Relaxed crystal structures

Rb13Ir26Sb26O (I4/m), no spin, relaxed in r2SCAN+rVV10:
{"group": "I4/m", "cell": {"a": 15.003, "c": 14.984}, "sites": [["O", "2a", 0, 0, 0], ["Rb", "2b", 0, 0, 0.5], ["Rb", "8h", 0.7308, 0.3458, 0], ["Rb", "8h", 0.8846, 0.5777, 0], ["Rb", "8h", 0.9621, 0.1895, 0], ["Ir", "4d", 0, 0.5, 0.25], ["Ir", "16i", 0.2304, 0.3463, 0.2502], ["Ir", "16i", 0.3854, 0.5763, 0.2497], ["Ir", "16i", 0.4619, 0.192, 0.2498], ["Sb", "4e", 0, 0, 0.1468], ["Sb", "16i", 0.2303, 0.8466, 0.1478], ["Sb", "16i", 0.3847, 0.0769, 0.1466], ["Sb", "16i", 0.4613, 0.6928, 0.1464]]}

RbIr2Sb2 (I4/mmm), relaxed in r2SCAN:
{"group": "I4/mmm", "cell": {"a": 4.181, "c": 15.197}, "sites": [["Rb", "2a", 0, 0, 0], ["Ir", "4d", 0, 0.5, 0.25], ["Sb", "4e", 0, 0, 0.3514]]}
